Relaxed structures from a DFT study of these cases:
- a 2-atom Ru cluster on bare cubic TaN(100), distorted
- a single Ru adatom on bare cubic TaN(100), distorted
- a 3-atom Ru cluster on bare cubic TaN(100), distorted
- a 4-atom Ru cluster on bare cubic TaN(100), distorted
- a 5-atom Ru cluster on bare cubic TaN(100), distorted
- a 6-atom Ru cluster on bare cubic TaN(100), distorted

They can include metastable forms and reference structures, such as a clean host or a free molecule. Learned potentials proposed many of the starting structures, and made any amorphous part.

A slab (N48RuTa48), relaxed in PBEsol with the first 32 atoms held:
97
Lattice="12.4087 0 0 0 12.4087 0 0 0 23.4" pbc="T T F"
N 0 0 2
N 3.102 0 2
N 6.204 0 2
N 9.307 0 2
Ta 1.551 1.551 2
Ta 4.653 1.551 2
Ta 7.755 1.551 2
Ta 10.858 1.551 2
N 0 3.102 2
N 3.102 3.102 2
N 6.204 3.102 2
N 9.307 3.102 2
Ta 1.551 4.653 2
Ta 4.653 4.653 2
Ta 7.755 4.653 2
Ta 10.858 4.653 2
N 0 6.204 2
N 3.102 6.204 2
N 6.204 6.204 2
N 9.307 6.204 2
Ta 1.551 7.755 2
Ta 4.653 7.755 2
Ta 7.755 7.755 2
Ta 10.858 7.755 2
N 0 9.306 2
N 3.102 9.306 2
N 6.204 9.306 2
N 9.307 9.306 2
Ta 1.551 10.858 2
Ta 4.653 10.858 2
Ta 7.755 10.858 2
Ta 10.858 10.858 2
Ta 2.964 -0.001 4.141
Ta 9.165 0.007 4.144
N 4.661 1.379 4.114
N 10.851 1.381 4.116
N 1.572 1.726 4.125
N 7.777 1.728 4.114
Ta 3.264 3.101 4.139
Ta 9.485 3.102 4.14
N 1.575 4.479 4.124
N 7.778 4.475 4.113
N 4.659 4.823 4.112
N 10.852 4.823 4.116
Ta 2.965 6.207 4.141
Ta 9.166 6.195 4.145
N 10.858 7.581 4.111
N 1.564 7.917 4.121
N 7.775 7.932 4.102
Ta 3.288 9.303 4.086
Ta 9.479 9.305 4.136
N 1.566 10.697 4.118
N 7.778 10.679 4.103
N 10.855 11.03 4.111
Ta 0.121 0.006 4.21
Ta 6.1 3.101 4.208
Ta 12.297 3.102 4.192
Ta 0.124 6.199 4.211
Ta 6.335 6.211 4.197
N 4.656 7.594 4.152
Ta 6.057 9.306 4.246
Ta 12.295 9.306 4.19
N 4.651 11.018 4.154
Ta 6.333 12.4 4.196
Ta 1.464 1.508 6.213
Ta 7.693 1.511 6.203
Ta 10.922 1.549 6.206
Ta 4.726 1.594 6.201
Ta 4.728 4.603 6.199
Ta 1.468 4.701 6.211
Ta 7.699 4.686 6.201
Ta 10.924 4.663 6.206
Ta 1.459 7.68 6.227
Ta 7.754 7.69 6.191
Ta 10.934 7.737 6.201
N 2.931 9.32 6.17
Ta 1.448 10.946 6.223
Ta 7.75 10.919 6.19
Ta 10.931 10.882 6.2
N 3.104 0.014 6.367
N 9.313 0.021 6.445
N 3.11 3.1 6.393
N 9.319 3.103 6.391
N 3.109 6.188 6.366
N 9.316 6.183 6.446
Ta 4.767 7.785 6.367
N 9.357 9.307 6.383
Ta 4.764 10.808 6.36
N 0.003 9.31 6.528
N 6.383 9.303 6.515
N 0.013 3.106 6.579
N 6.253 3.1 6.6
N 6.183 6.211 6.588
N 6.177 12.392 6.588
N 12.363 0.033 6.685
N 12.37 6.178 6.679
Ru 3.609 9.271 7.988

A slab (N48RuTa48), relaxed in PBEsol with the first 32 atoms held:
97
Lattice="12.4087 0 0 0 12.4087 0 0 0 23.4" pbc="T T F"
N 0 0 2
N 3.102 0 2
N 6.204 0 2
N 9.307 0 2
Ta 1.551 1.551 2
Ta 4.653 1.551 2
Ta 7.755 1.551 2
Ta 10.858 1.551 2
N 0 3.102 2
N 3.102 3.102 2
N 6.204 3.102 2
N 9.307 3.102 2
Ta 1.551 4.653 2
Ta 4.653 4.653 2
Ta 7.755 4.653 2
Ta 10.858 4.653 2
N 0 6.204 2
N 3.102 6.204 2
N 6.204 6.204 2
N 9.307 6.204 2
Ta 1.551 7.755 2
Ta 4.653 7.755 2
Ta 7.755 7.755 2
Ta 10.858 7.755 2
N 0 9.306 2
N 3.102 9.306 2
N 6.204 9.306 2
N 9.307 9.306 2
Ta 1.551 10.858 2
Ta 4.653 10.858 2
Ta 7.755 10.858 2
Ta 10.858 10.858 2
Ta 2.963 0 4.133
Ta 9.158 -0.001 4.14
N 10.853 1.379 4.11
N 1.56 1.707 4.114
N 7.77 1.734 4.103
Ta 3.282 3.117 4.092
Ta 9.482 3.104 4.133
N 1.563 4.49 4.128
N 7.781 4.479 4.102
N 4.661 4.818 4.143
N 10.853 4.828 4.11
Ta 2.968 6.199 4.14
Ta 9.165 6.218 4.139
N 4.665 7.589 4.111
N 10.862 7.584 4.114
N 1.57 7.927 4.123
N 7.774 7.937 4.115
Ta 3.262 9.305 4.135
Ta 9.488 9.302 4.138
N 1.575 10.683 4.13
N 7.787 10.681 4.117
N 4.656 11.03 4.116
N 10.833 11.028 4.114
Ta 6.328 0.009 4.199
N 4.647 1.396 4.155
Ta 12.294 3.106 4.19
Ta 0.126 6.203 4.211
Ta 6.337 6.198 4.199
Ta 6.103 9.311 4.208
Ta 12.298 9.31 4.189
Ta 0.11 12.397 4.204
Ta 6.056 3.109 4.252
Ta 1.426 1.426 6.219
Ta 7.742 1.498 6.188
Ta 10.929 1.503 6.2
N 2.914 3.018 6.172
Ta 1.48 4.703 6.241
Ta 7.757 4.729 6.192
Ta 10.951 4.667 6.2
Ta 1.474 7.692 6.21
Ta 7.706 7.741 6.204
Ta 10.935 7.725 6.203
Ta 4.739 7.829 6.2
Ta 4.722 10.83 6.2
Ta 1.448 10.897 6.216
Ta 7.677 10.91 6.202
Ta 10.919 10.855 6.203
Ta 4.76 1.648 6.347
N 9.361 3.102 6.371
Ta 4.782 4.683 6.37
N 3.119 6.235 6.359
N 9.318 6.225 6.441
N 3.112 9.314 6.384
N 9.324 9.302 6.383
N 3.09 12.39 6.367
N 9.3 12.386 6.441
N 0.002 3.081 6.523
N 6.383 3.122 6.52
N 6.16 0.037 6.582
N 6.198 6.225 6.604
N 0.015 9.29 6.568
N 6.256 9.325 6.614
N 12.386 6.214 6.687
N 12.347 12.357 6.721
Ru 3.595 3.281 7.972

A slab (N48RuTa48), relaxed in PBEsol with the first 32 atoms held:
97
Lattice="12.4087 0 0 0 12.4087 0 0 0 23.4" pbc="T T F"
N 0 0 2
N 3.102 0 2
N 6.204 0 2
N 9.307 0 2
Ta 1.551 1.551 2
Ta 4.653 1.551 2
Ta 7.755 1.551 2
Ta 10.858 1.551 2
N 0 3.102 2
N 3.102 3.102 2
N 6.204 3.102 2
N 9.307 3.102 2
Ta 1.551 4.653 2
Ta 4.653 4.653 2
Ta 7.755 4.653 2
Ta 10.858 4.653 2
N 0 6.204 2
N 3.102 6.204 2
N 6.204 6.204 2
N 9.307 6.204 2
Ta 1.551 7.755 2
Ta 4.653 7.755 2
Ta 7.755 7.755 2
Ta 10.858 7.755 2
N 0 9.306 2
N 3.102 9.306 2
N 6.204 9.306 2
N 9.307 9.306 2
Ta 1.551 10.858 2
Ta 4.653 10.858 2
Ta 7.755 10.858 2
Ta 10.858 10.858 2
Ta 9.155 0.025 4.128
N 4.638 1.373 4.127
N 10.848 1.392 4.12
N 1.569 1.718 4.117
N 7.75 1.724 4.112
Ta 3.251 3.102 4.129
Ta 9.453 3.102 4.141
N 1.569 4.486 4.117
N 7.75 4.479 4.112
N 4.638 4.831 4.127
N 10.848 4.811 4.12
Ta 2.956 6.214 4.136
Ta 9.155 6.179 4.128
N 4.647 7.602 4.132
N 10.836 7.569 4.111
N 1.544 7.921 4.102
N 7.79 7.913 4.089
Ta 3.26 9.306 4.116
N 1.544 10.691 4.102
N 7.79 10.699 4.089
N 4.647 11.01 4.132
N 10.836 11.043 4.111
Ta 2.956 12.398 4.136
Ta 0.109 0.009 4.198
Ta 6.079 3.102 4.213
Ta 12.298 3.102 4.207
Ta 0.109 6.195 4.198
Ta 6.306 6.239 4.222
Ta 6.099 9.306 4.248
Ta 9.47 9.306 4.152
Ta 12.274 9.306 4.199
Ta 6.305 12.373 4.222
Ta 1.468 1.508 6.206
Ta 4.734 1.626 6.214
Ta 7.688 1.556 6.197
Ta 10.941 1.562 6.21
Ta 4.735 4.578 6.214
Ta 7.688 4.647 6.197
Ta 10.941 4.642 6.21
Ta 1.468 4.696 6.206
Ta 1.444 7.692 6.186
Ta 7.789 7.673 6.238
Ta 10.944 7.744 6.2
N 2.941 9.306 6.233
Ta 1.444 10.92 6.186
Ta 7.789 10.939 6.238
Ta 10.944 10.869 6.2
N 9.323 0.051 6.406
N 3.102 3.102 6.399
N 9.331 3.102 6.413
N 3.105 6.229 6.37
N 9.323 6.152 6.406
Ta 4.716 7.831 6.367
N 9.383 9.306 6.393
Ta 4.716 10.781 6.367
N 3.105 12.383 6.37
N 6.165 0.023 6.547
N 6.165 6.181 6.547
N 0.034 3.102 6.61
N 0.012 9.306 6.561
N 12.378 0.021 6.672
N 6.241 3.102 6.657
N 12.378 6.183 6.672
N 4.972 9.306 7.704
Ru 6.845 9.306 7.831

A slab (N48RuTa48, net moment 0.4 μB), relaxed in r2SCAN+rVV10 with the first 32 atoms held:
97
Lattice="12.4087 0 0 0 12.4087 0 0 0 23.4" pbc="T T F"
N 0 0 2
N 3.102 0 2
N 6.204 0 2
N 9.307 0 2
Ta 1.551 1.551 2
Ta 4.653 1.551 2
Ta 7.755 1.551 2
Ta 10.858 1.551 2
N 0 3.102 2
N 3.102 3.102 2
N 6.204 3.102 2
N 9.307 3.102 2
Ta 1.551 4.653 2
Ta 4.653 4.653 2
Ta 7.755 4.653 2
Ta 10.858 4.653 2
N 0 6.204 2
N 3.102 6.204 2
N 6.204 6.204 2
N 9.307 6.204 2
Ta 1.551 7.755 2
Ta 4.653 7.755 2
Ta 7.755 7.755 2
Ta 10.858 7.755 2
N 0 9.306 2
N 3.102 9.306 2
N 6.204 9.306 2
N 9.307 9.306 2
Ta 1.551 10.858 2
Ta 4.653 10.858 2
Ta 7.755 10.858 2
Ta 10.858 10.858 2
Ta 2.947 0.009 4.125
Ta 9.125 0.021 4.128
N 10.841 1.381 4.127
N 1.557 1.724 4.114
N 7.765 1.767 4.101
Ta 3.289 3.129 4.083
Ta 9.506 3.117 4.133
N 7.782 4.48 4.135
N 10.833 4.855 4.104
Ta 2.953 6.196 4.128
Ta 9.132 6.233 4.129
N 4.652 7.594 4.143
N 10.847 7.579 4.134
N 1.584 7.941 4.136
N 7.784 7.968 4.114
Ta 3.276 9.324 4.118
Ta 9.521 9.312 4.144
N 7.802 10.681 4.143
N 4.657 11.056 4.133
N 10.814 11.055 4.108
Ta 6.337 0.019 4.226
N 4.644 1.402 4.173
Ta 12.287 3.119 4.211
N 1.563 4.49 4.16
N 4.665 4.833 4.151
Ta 0.119 6.208 4.25
Ta 6.344 6.207 4.229
Ta 6.101 9.323 4.246
Ta 12.291 9.317 4.203
N 1.576 10.688 4.164
Ta 0.103 12.404 4.239
Ta 6.045 3.119 4.316
Ta 1.414 1.411 6.232
Ta 7.729 1.494 6.193
Ta 10.957 1.484 6.222
N 2.917 3.027 6.178
Ta 10.969 4.647 6.204
Ta 7.733 4.74 6.219
Ta 1.441 7.651 6.228
Ta 7.679 7.749 6.209
Ta 10.952 7.704 6.225
Ta 4.761 7.861 6.229
Ta 4.749 10.812 6.221
Ta 1.435 10.913 6.247
Ta 7.661 10.904 6.225
Ta 10.946 10.86 6.209
Ta 1.462 4.7 6.274
N 3.114 6.235 6.344
Ta 4.764 1.675 6.374
N 9.366 3.1 6.356
Ta 4.763 4.653 6.41
N 9.307 6.227 6.423
N 3.12 9.319 6.366
N 9.332 9.305 6.364
N 3.091 12.392 6.358
N 9.298 12.387 6.424
N 6.145 0.048 6.631
N 0.011 3.072 6.571
N 6.413 3.125 6.604
N 6.169 6.226 6.644
N 0.032 9.283 6.596
N 6.277 9.332 6.714
N 12.367 6.196 6.788
N 12.35 12.355 6.834
Ru 3.59 3.301 8.016

A slab (N48RuTa48), relaxed in RPBE with the first 32 atoms held:
97
Lattice="12.4087 0 0 0 12.4087 0 0 0 23.4" pbc="T T F"
N 0 0 2
N 3.102 0 2
N 6.204 0 2
N 9.307 0 2
Ta 1.551 1.551 2
Ta 4.653 1.551 2
Ta 7.755 1.551 2
Ta 10.858 1.551 2
N 0 3.102 2
N 3.102 3.102 2
N 6.204 3.102 2
N 9.307 3.102 2
Ta 1.551 4.653 2
Ta 4.653 4.653 2
Ta 7.755 4.653 2
Ta 10.858 4.653 2
N 0 6.204 2
N 3.102 6.204 2
N 6.204 6.204 2
N 9.307 6.204 2
Ta 1.551 7.755 2
Ta 4.653 7.755 2
Ta 7.755 7.755 2
Ta 10.858 7.755 2
N 0 9.306 2
N 3.102 9.306 2
N 6.204 9.306 2
N 9.307 9.306 2
Ta 1.551 10.858 2
Ta 4.653 10.858 2
Ta 7.755 10.858 2
Ta 10.858 10.858 2
Ta 3.259 3.102 4.122
Ta 2.985 0.01 4.179
N 4.664 1.403 4.204
N 10.835 1.391 4.155
N 1.563 1.702 4.185
N 7.756 1.731 4.155
Ta 9.471 3.102 4.183
Ta 12.3 3.102 4.241
N 1.563 4.501 4.185
N 7.755 4.473 4.154
N 4.663 4.801 4.202
N 10.837 4.814 4.154
Ta 2.983 6.194 4.179
Ta 9.151 6.207 4.191
N 4.658 7.597 4.176
N 10.835 7.589 4.156
N 1.573 7.91 4.188
N 7.788 7.933 4.16
Ta 3.244 9.307 4.173
Ta 9.495 9.306 4.2
Ta 12.299 9.306 4.24
N 1.572 10.704 4.188
N 7.788 10.679 4.16
N 4.66 11.017 4.177
N 10.835 11.023 4.156
Ta 9.15 12.405 4.19
Ta 0.089 -0.001 4.269
Ta 6.33 0.003 4.266
Ta 0.091 6.206 4.266
Ta 6.33 6.2 4.266
Ta 6.116 9.306 4.273
Ta 6.054 3.102 4.38
Ta 7.742 1.498 6.295
Ta 10.959 1.47 6.31
N 2.924 3.1 6.263
Ta 7.744 4.707 6.294
Ta 10.959 4.732 6.309
Ta 1.435 7.664 6.327
Ta 10.95 7.685 6.313
Ta 4.753 7.834 6.316
Ta 7.675 7.767 6.307
Ta 4.753 10.78 6.316
Ta 7.674 10.848 6.307
Ta 1.435 10.948 6.328
Ta 10.95 10.927 6.314
Ta 1.424 1.448 6.351
N 9.36 3.102 6.438
Ta 1.425 4.754 6.351
Ta 4.736 1.61 6.495
Ta 4.736 4.596 6.497
N 3.108 6.222 6.451
N 3.106 9.306 6.457
N 9.332 9.306 6.455
N 3.108 12.391 6.452
N 12.391 3.101 6.632
N 9.291 6.23 6.557
N 9.291 12.383 6.556
N 6.171 0.016 6.734
N 6.392 3.103 6.711
N 6.172 6.189 6.732
N 0.014 9.306 6.659
N 6.251 9.307 6.9
N 12.376 6.23 7.03
N 12.376 12.382 7.032
Ru 3.559 3.108 8.154

A slab (N48Ru2Ta48), relaxed in PBEsol with the first 32 atoms held:
98
Lattice="12.4087 0 0 0 12.4087 0 0 0 23.4" pbc="T T F"
N 0 0 2
N 3.102 0 2
N 6.204 0 2
N 9.307 0 2
Ta 1.551 1.551 2
Ta 4.653 1.551 2
Ta 7.755 1.551 2
Ta 10.858 1.551 2
N 0 3.102 2
N 3.102 3.102 2
N 6.204 3.102 2
N 9.307 3.102 2
Ta 1.551 4.653 2
Ta 4.653 4.653 2
Ta 7.755 4.653 2
Ta 10.858 4.653 2
N 0 6.204 2
N 3.102 6.204 2
N 6.204 6.204 2
N 9.307 6.204 2
Ta 1.551 7.755 2
Ta 4.653 7.755 2
Ta 7.755 7.755 2
Ta 10.858 7.755 2
N 0 9.306 2
N 3.102 9.306 2
N 6.204 9.306 2
N 9.307 9.306 2
Ta 1.551 10.858 2
Ta 4.653 10.858 2
Ta 7.755 10.858 2
Ta 10.858 10.858 2
N 7.928 1.541 4.11
N 10.685 1.539 4.109
N 1.714 1.565 4.138
N 4.491 1.563 4.138
Ta 3.103 3.279 4.058
N 7.584 4.668 4.106
N 11.029 4.67 4.106
Ta 3.102 6.036 4.101
Ta 9.306 6.048 4.134
Ta 0.014 6.352 4.146
Ta 6.191 6.352 4.145
N 7.925 7.735 4.108
N 10.688 7.733 4.109
N 1.72 7.767 4.12
N 4.484 7.766 4.121
N 1.381 10.866 4.116
N 4.824 10.867 4.117
N 7.584 10.863 4.115
N 11.029 10.865 4.116
Ta 9.306 12.243 4.137
Ta 6.21 0.147 4.157
Ta 12.404 0.148 4.158
Ta 0.01 2.977 4.202
Ta 6.193 2.977 4.202
Ta 9.307 3.22 4.203
N 1.403 4.66 4.235
N 4.802 4.662 4.235
Ta 6.206 9.183 4.204
Ta 12.406 9.183 4.205
Ta 3.103 9.437 4.19
Ta 9.307 9.431 4.186
Ta 3.102 12.273 4.168
N 3.102 3.092 6.15
Ta 7.709 1.594 6.2
Ta 10.905 1.593 6.2
Ta 7.816 4.583 6.194
Ta 10.797 4.585 6.194
N 3.102 6.326 6.174
Ta 1.502 7.842 6.242
Ta 4.703 7.842 6.243
Ta 7.714 7.828 6.195
Ta 10.899 7.828 6.195
Ta 1.541 10.824 6.206
Ta 4.663 10.825 6.206
Ta 7.757 10.802 6.203
Ta 10.856 10.802 6.203
Ta 1.497 1.539 6.275
Ta 4.709 1.54 6.275
N 6.238 6.201 6.404
N 9.306 6.204 6.406
N 12.375 6.201 6.404
N 3.102 12.392 6.424
N 9.306 12.399 6.405
Ta 1.467 4.606 6.458
Ta 4.739 4.605 6.458
N 3.102 9.32 6.525
N 6.226 12.394 6.487
N 12.387 12.394 6.487
N 9.307 3.043 6.58
N 6.242 3.12 6.558
N 12.372 3.12 6.556
N 6.22 9.348 6.639
N 9.307 9.292 6.57
N 12.392 9.348 6.639
Ru 3.103 5.788 8.03
Ru 3.102 3.186 8.056

A slab (N48Ru2Ta48), relaxed in PBEsol with the first 32 atoms held:
98
Lattice="12.4087 0 0 0 12.4087 0 0 0 23.4" pbc="T T F"
N 0 0 2
N 3.102 0 2
N 6.204 0 2
N 9.307 0 2
Ta 1.551 1.551 2
Ta 4.653 1.551 2
Ta 7.755 1.551 2
Ta 10.858 1.551 2
N 0 3.102 2
N 3.102 3.102 2
N 6.204 3.102 2
N 9.307 3.102 2
Ta 1.551 4.653 2
Ta 4.653 4.653 2
Ta 7.755 4.653 2
Ta 10.858 4.653 2
N 0 6.204 2
N 3.102 6.204 2
N 6.204 6.204 2
N 9.307 6.204 2
Ta 1.551 7.755 2
Ta 4.653 7.755 2
Ta 7.755 7.755 2
Ta 10.858 7.755 2
N 0 9.306 2
N 3.102 9.306 2
N 6.204 9.306 2
N 9.307 9.306 2
Ta 1.551 10.858 2
Ta 4.653 10.858 2
Ta 7.755 10.858 2
Ta 10.858 10.858 2
Ta 2.936 0.002 4.147
Ta 9.137 0.028 4.077
N 4.655 1.364 4.094
N 1.54 1.738 4.092
Ta 9.461 3.061 4.115
N 1.584 4.477 4.097
N 7.75 4.492 4.115
N 4.639 4.824 4.107
N 10.81 4.818 4.13
Ta 9.143 6.213 4.142
N 4.641 7.59 4.122
N 10.856 7.572 4.116
N 1.558 7.921 4.12
N 7.747 7.94 4.12
Ta 3.254 9.295 4.149
Ta 9.464 9.3 4.149
N 1.559 10.683 4.109
N 4.611 11.03 4.1
N 10.848 11.021 4.131
Ta 0.113 0.002 4.187
N 10.873 1.403 4.213
N 7.729 1.695 4.218
Ta 3.26 3.097 4.15
Ta 6.077 3.094 4.19
Ta 12.261 3.122 4.18
Ta 0.108 6.189 4.191
Ta 2.946 6.213 4.152
Ta 6.318 6.213 4.203
Ta 6.088 9.319 4.191
Ta 12.285 9.3 4.199
N 7.793 10.694 4.153
Ta 6.342 12.383 4.181
N 9.39 12.383 6.139
Ta 1.557 1.512 6.181
Ta 4.663 1.586 6.183
N 9.216 3.226 6.181
Ta 1.516 4.678 6.18
Ta 4.698 4.658 6.192
Ta 7.668 4.759 6.232
Ta 1.477 7.719 6.204
Ta 7.681 7.732 6.209
Ta 4.715 7.788 6.206
Ta 10.917 7.779 6.207
Ta 4.696 10.835 6.186
Ta 1.492 10.851 6.196
Ta 10.95 4.592 6.276
Ta 10.922 10.763 6.26
Ta 7.657 10.9 6.315
Ta 7.662 1.539 6.429
Ta 10.995 1.494 6.432
N 3.112 3.12 6.445
N 3.095 6.219 6.434
N 9.298 6.229 6.387
N 3.102 9.3 6.423
N 9.303 9.282 6.387
N 3.093 12.379 6.438
N 6.113 0.02 6.514
N 0.086 3.082 6.498
N 6.191 3.107 6.529
N 6.142 6.241 6.638
N 12.384 6.184 6.592
N 0.042 9.271 6.632
N 6.223 9.324 6.6
N 0.036 12.389 6.553
Ru 9.196 0.072 8.034
Ru 9.413 2.662 8.017

A slab (N48Ru2Ta48, net moment 1.2 μB), relaxed in r2SCAN+rVV10 with the first 32 atoms held:
98
Lattice="12.4087 0 0 0 12.4087 0 0 0 23.4" pbc="T T F"
N 0 0 2
N 3.102 0 2
N 6.204 0 2
N 9.307 0 2
Ta 1.551 1.551 2
Ta 4.653 1.551 2
Ta 7.755 1.551 2
Ta 10.858 1.551 2
N 0 3.102 2
N 3.102 3.102 2
N 6.204 3.102 2
N 9.307 3.102 2
Ta 1.551 4.653 2
Ta 4.653 4.653 2
Ta 7.755 4.653 2
Ta 10.858 4.653 2
N 0 6.204 2
N 3.102 6.204 2
N 6.204 6.204 2
N 9.307 6.204 2
Ta 1.551 7.755 2
Ta 4.653 7.755 2
Ta 7.755 7.755 2
Ta 10.858 7.755 2
N 0 9.306 2
N 3.102 9.306 2
N 6.204 9.306 2
N 9.307 9.306 2
Ta 1.551 10.858 2
Ta 4.653 10.858 2
Ta 7.755 10.858 2
Ta 10.858 10.858 2
Ta 6.206 0.188 4.123
Ta 12.405 0.19 4.113
N 7.95 1.526 4.118
N 10.681 1.552 4.13
Ta 3.015 3.271 4.062
N 7.569 4.681 4.145
N 11.062 4.659 4.136
Ta 3.021 6.041 4.121
Ta 9.328 6.016 4.107
Ta 6.173 6.367 4.121
N 7.945 7.705 4.116
N 10.733 7.697 4.132
N 1.733 7.817 4.116
N 4.47 7.758 4.141
N 1.381 10.896 4.137
N 4.873 10.879 4.105
N 7.596 10.885 4.135
N 11.06 10.882 4.111
Ta 9.332 12.215 4.125
N 1.731 1.501 4.176
N 4.468 1.57 4.154
Ta 6.178 2.974 4.237
N 4.734 4.659 4.233
Ta 0.087 6.309 4.153
Ta 6.217 9.188 4.232
Ta 9.333 9.411 4.209
Ta 3.121 9.455 4.205
Ta 3.128 12.23 4.162
Ta 0.052 2.991 4.291
Ta 9.306 3.222 4.252
Ta 0.005 9.2 4.255
N 1.406 4.649 4.53
Ta 7.695 1.649 6.209
Ta 10.914 1.627 6.227
N 3.114 3.135 6.187
Ta 7.822 4.565 6.221
Ta 10.751 4.571 6.224
N 3.114 6.337 6.215
Ta 1.465 7.85 6.246
Ta 7.666 7.865 6.212
Ta 10.917 7.851 6.229
Ta 1.534 10.77 6.223
Ta 4.673 10.786 6.2
Ta 7.739 10.772 6.216
Ta 10.85 10.759 6.207
Ta 1.462 1.639 6.329
Ta 4.729 1.603 6.29
Ta 4.705 7.88 6.272
N 0.001 0.006 6.411
N 6.216 0.006 6.432
N 6.224 6.213 6.375
N 9.291 6.199 6.378
N 12.365 6.202 6.446
N 3.102 12.385 6.357
N 9.306 12.387 6.356
Ta 4.701 4.633 6.512
N 6.229 3.171 6.616
Ta 1.437 4.581 6.627
N 3.101 9.301 6.58
N 9.299 9.268 6.612
N 9.299 3.021 6.673
N 12.319 3.16 6.718
N 6.22 9.371 6.771
N 12.385 9.356 6.766
Ru 3.124 3.122 8.14
Ru 3.174 5.774 8.123

A slab (N48Ru2Ta48, net moment 0.1 μB), relaxed in RPBE with the first 32 atoms held:
98
Lattice="12.4087 0 0 0 12.4087 0 0 0 23.4" pbc="T T F"
N 0 0 2
N 3.102 0 2
N 6.204 0 2
N 9.307 0 2
Ta 1.551 1.551 2
Ta 4.653 1.551 2
Ta 7.755 1.551 2
Ta 10.858 1.551 2
N 0 3.102 2
N 3.102 3.102 2
N 6.204 3.102 2
N 9.307 3.102 2
Ta 1.551 4.653 2
Ta 4.653 4.653 2
Ta 7.755 4.653 2
Ta 10.858 4.653 2
N 0 6.204 2
N 3.102 6.204 2
N 6.204 6.204 2
N 9.307 6.204 2
Ta 1.551 7.755 2
Ta 4.653 7.755 2
Ta 7.755 7.755 2
Ta 10.858 7.755 2
N 0 9.306 2
N 3.102 9.306 2
N 6.204 9.306 2
N 9.307 9.306 2
Ta 1.551 10.858 2
Ta 4.653 10.858 2
Ta 7.755 10.858 2
Ta 10.858 10.858 2
N 10.716 1.566 4.138
Ta 2.973 3.263 4.109
Ta 6.187 0.163 4.207
Ta 12.404 0.152 4.198
N 7.923 1.522 4.151
N 4.475 1.612 4.205
N 11.011 4.638 4.221
N 7.59 4.678 4.163
Ta 2.97 6.045 4.167
Ta 9.326 6.053 4.167
Ta 0.115 6.178 4.205
Ta 6.172 6.338 4.171
N 4.466 7.708 4.196
N 7.919 7.725 4.152
N 10.795 7.679 4.168
N 1.663 7.786 4.183
Ta 9.343 9.398 4.232
N 1.426 10.891 4.162
N 4.826 10.873 4.157
N 7.614 10.872 4.16
N 11.031 10.879 4.164
Ta 9.338 12.243 4.176
Ta 3.13 12.286 4.22
N 1.7 1.525 4.257
Ta 6.186 2.987 4.255
Ta 9.305 3.2 4.292
N 4.705 4.652 4.272
Ta 6.193 9.203 4.255
Ta 12.405 9.226 4.3
Ta 3.125 9.402 4.262
Ta 0.077 3.057 4.375
N 1.464 4.628 4.839
Ta 7.762 1.615 6.291
Ta 10.896 1.609 6.312
N 3.108 3.134 6.318
Ta 7.837 4.554 6.304
N 3.113 6.318 6.33
Ta 7.672 7.852 6.291
Ta 10.942 7.858 6.328
Ta 1.492 10.764 6.32
Ta 4.715 10.773 6.311
Ta 7.701 10.77 6.3
Ta 10.931 10.768 6.323
Ta 4.696 1.544 6.395
Ta 1.499 1.562 6.447
Ta 10.765 4.562 6.357
Ta 1.467 7.853 6.367
Ta 4.713 7.854 6.397
N 6.24 6.195 6.456
N 9.295 6.214 6.465
N 3.106 12.362 6.462
N 9.31 12.375 6.452
N 6.23 0.002 6.579
Ta 4.682 4.637 6.632
N 12.37 6.192 6.592
N 9.313 9.295 6.647
N 12.403 12.405 6.607
N 6.23 3.13 6.651
N 3.1 9.314 6.651
N 9.3 3.034 6.851
N 12.352 3.123 6.859
Ta 1.487 4.582 6.88
N 6.228 9.336 6.946
N 12.392 9.33 7.007
Ru 3.213 3.054 8.287
Ru 3.283 5.88 8.289
